Relaxed structures: Fm-3m Al(111) on P6/mmm YGa2(0001)

9 cells of Al(111) on 4 of YGa2(0001), with [1-10] along [11-20]; the film is strained by −1.3% and −1.3% in the plane and +1.2% along its normal. The learned potential PET-MAD placed the film on the substrate, for up to three pairs of terminations. DFT then relaxed up to 6 Å on each side of the interface, with the rest of the substrate held and the rest of the film rigid, and the same atoms of each slab alone.

The interface (Al54Ga24Y12), relaxed in r2SCAN+rVV10:
90
Lattice="8.3276 0 0 -4.1638 7.2119 0 0 0 38.4" pbc="T T F"
Ga 2.077 1.198 7.131
Ga 6.241 1.198 7.131
Ga -0.004 2.399 7.137
Ga 4.16 2.399 7.137
Ga -0.005 4.804 7.131
Ga 4.159 4.804 7.131
Ga -2.086 6.005 7.137
Ga 2.078 6.005 7.137
Y 2.082 3.603 8.95
Y 6.245 3.603 8.95
Y 0 7.209 8.95
Y 4.163 7.209 8.95
Ga 2.081 1.201 10.986
Ga 6.244 1.201 10.986
Ga -0.001 2.402 11.001
Ga 4.163 2.402 11.001
Ga -0.001 4.807 10.986
Ga 4.163 4.807 10.986
Ga -2.083 6.008 11.001
Ga 2.081 6.008 11.001
Y -0.001 0.003 13.003
Y 4.162 0.002 12.989
Y -2.083 3.608 12.99
Y 2.082 3.606 12.985
Ga 2.085 1.2 15.002
Ga 6.256 1.2 15.031
Ga 0.004 4.812 14.99
Ga 4.17 4.813 15.014
Ga 0.01 2.402 15.108
Ga 4.166 2.41 15.113
Ga 2.097 6.009 15.124
Ga -2.089 6.014 15.182
Y -2.048 3.602 17.036
Y 2.074 3.603 17.038
Y 0.011 7.196 17.018
Y -0.021 0.054 17.149
Al 4.26 2.227 19.333
Al 0.086 4.638 19.377
Al 1.47 2.136 19.618
Al 7.054 2.164 19.62
Al 1.537 7.009 19.635
Al 2.913 4.642 19.721
Al -1.328 7 19.707
Al 5.638 4.623 19.775
Al 4.27 6.999 20.019
Al 2.86 1.421 21.941
Al 5.613 1.424 21.931
Al -1.284 3.811 21.985
Al 1.441 3.821 21.965
Al 4.241 3.801 21.985
Al 0.087 6.199 21.962
Al 0.066 1.45 22.064
Al -2.665 6.206 22.099
Al 2.813 6.214 22.076
Al 1.417 0.639 24.319
Al 4.193 0.639 24.319
Al 6.968 0.639 24.319
Al 0.029 3.043 24.319
Al 2.805 3.043 24.319
Al 5.581 3.043 24.319
Al -1.359 5.447 24.319
Al 1.417 5.447 24.319
Al 4.193 5.447 24.319
Al 1.417 2.241 26.644
Al 4.193 2.241 26.644
Al 6.968 2.241 26.644
Al 0.029 4.645 26.644
Al 2.805 4.645 26.644
Al 5.581 4.645 26.644
Al -1.359 7.049 26.644
Al 1.417 7.049 26.644
Al 4.193 7.049 26.644
Al 0.031 1.436 28.961
Al 2.806 1.436 28.961
Al 5.582 1.436 28.961
Al -1.357 3.84 28.961
Al 1.419 3.84 28.961
Al 4.194 3.84 28.961
Al -2.745 6.244 28.961
Al 0.031 6.244 28.961
Al 2.806 6.244 28.961
Al 1.415 0.629 31.298
Al 4.191 0.629 31.298
Al 6.967 0.629 31.298
Al 0.027 3.033 31.298
Al 2.803 3.033 31.298
Al 5.579 3.033 31.298
Al -1.361 5.436 31.298
Al 1.415 5.436 31.298
Al 4.191 5.436 31.298

The strained slab of Fm-3m Al(111) alone (Al54), relaxed in r2SCAN+rVV10:
54
Lattice="8.3276 0 0 -4.1638 7.2119 0 0 0 25.6" pbc="T T F"
Al -1.252 2.196 6.966
Al 1.524 2.196 6.966
Al 4.3 2.196 6.966
Al -2.64 4.599 6.966
Al 0.136 4.599 6.966
Al 2.912 4.599 6.966
Al -4.028 7.003 6.966
Al -1.252 7.003 6.966
Al 1.524 7.003 6.966
Al 0.113 1.408 9.326
Al 2.889 1.408 9.326
Al 5.665 1.408 9.326
Al -1.275 3.812 9.326
Al 1.501 3.812 9.326
Al 4.277 3.812 9.326
Al -2.663 6.216 9.326
Al 0.113 6.216 9.326
Al 2.889 6.216 9.326
Al 1.475 0.621 11.638
Al 4.251 0.621 11.638
Al 7.027 0.621 11.638
Al 0.087 3.025 11.638
Al 2.863 3.025 11.638
Al 5.639 3.025 11.638
Al -1.301 5.429 11.638
Al 1.475 5.429 11.638
Al 4.251 5.429 11.638
Al 1.475 2.223 13.963
Al 4.251 2.223 13.963
Al 7.027 2.223 13.963
Al 0.087 4.627 13.963
Al 2.863 4.627 13.963
Al 5.639 4.627 13.963
Al -1.301 7.031 13.963
Al 1.475 7.031 13.963
Al 4.251 7.031 13.963
Al 0.089 1.418 16.28
Al 2.865 1.418 16.28
Al 5.64 1.418 16.28
Al -1.299 3.822 16.28
Al 1.477 3.822 16.28
Al 4.253 3.822 16.28
Al -2.687 6.226 16.28
Al 0.089 6.226 16.28
Al 2.865 6.226 16.28
Al 1.473 0.61 18.617
Al 4.249 0.61 18.617
Al 7.025 0.61 18.617
Al 0.085 3.014 18.617
Al 2.861 3.014 18.617
Al 5.637 3.014 18.617
Al -1.303 5.418 18.617
Al 1.473 5.418 18.617
Al 4.249 5.418 18.617

The interface (Al54Ga24Y12), relaxed in r2SCAN+rVV10:
90
Lattice="8.3276 0 0 -4.1638 7.2119 0 0 0 38.4" pbc="T T F"
Y 2.074 3.603 7.16
Y 6.237 3.603 7.16
Y -0.008 7.209 7.16
Y 4.155 7.209 7.16
Ga 2.079 1.2 9.055
Ga 6.243 1.2 9.055
Ga -0.002 2.401 9.062
Ga 4.162 2.401 9.062
Ga -0.003 4.806 9.055
Ga 4.161 4.806 9.055
Ga -2.084 6.006 9.062
Ga 2.08 6.006 9.062
Y 2.081 3.603 11.114
Y 6.245 3.603 11.114
Y -0.001 7.209 11.114
Y 4.163 7.209 11.114
Ga 2.09 1.192 13.1
Ga 6.243 1.192 13.078
Ga 0.003 4.808 13.078
Ga 4.168 4.8 13.094
Ga 0.003 2.397 13.167
Ga 4.169 2.39 13.176
Ga -2.071 6.004 13.177
Ga 2.08 6.005 13.198
Y 0.007 0.004 15.174
Y -2.066 3.59 15.17
Y 2.075 3.588 15.174
Y 0.003 7.204 15.233
Ga 4.169 4.796 16.849
Ga 0.005 2.394 16.957
Ga 2.082 1.193 17.211
Ga 6.259 1.191 17.183
Ga 4.176 2.429 17.246
Ga 0.008 4.791 17.187
Ga -2.102 5.975 17.225
Ga 2.105 5.988 17.166
Al -1.321 4.726 19.646
Al 1.432 4.72 19.64
Al 4.22 4.714 19.578
Al 2.828 7.134 19.643
Al 0.059 2.308 19.663
Al 2.828 2.302 19.668
Al 5.608 2.301 19.66
Al -2.713 7.133 19.661
Al 0.058 7.12 19.827
Al 1.419 1.523 21.996
Al 4.181 1.544 22.012
Al 6.966 1.525 21.985
Al 0.028 3.931 21.98
Al 2.816 3.931 21.984
Al 5.561 3.94 21.989
Al -1.382 6.332 22.008
Al 1.437 6.32 22.002
Al 4.196 6.322 21.982
Al -0.032 0.756 24.298
Al 2.744 0.756 24.298
Al 5.52 0.756 24.298
Al -1.42 3.16 24.298
Al 1.356 3.16 24.298
Al 4.132 3.16 24.298
Al -2.808 5.564 24.298
Al -0.032 5.564 24.298
Al 2.744 5.564 24.298
Al -0.032 2.359 26.623
Al 2.744 2.359 26.623
Al 5.52 2.359 26.623
Al -1.42 4.763 26.623
Al 1.356 4.763 26.623
Al 4.132 4.763 26.623
Al -2.808 7.167 26.623
Al -0.032 7.167 26.623
Al 2.744 7.167 26.623
Al 1.358 1.553 28.94
Al 4.134 1.553 28.94
Al 6.91 1.553 28.94
Al -0.03 3.957 28.94
Al 2.746 3.957 28.94
Al 5.522 3.957 28.94
Al -1.418 6.361 28.94
Al 1.358 6.361 28.94
Al 4.134 6.361 28.94
Al -0.034 0.746 31.277
Al 2.742 0.746 31.277
Al 5.518 0.746 31.277
Al -1.421 3.15 31.277
Al 1.354 3.15 31.277
Al 4.13 3.15 31.277
Al -2.809 5.554 31.277
Al -0.034 5.554 31.277
Al 2.742 5.554 31.277
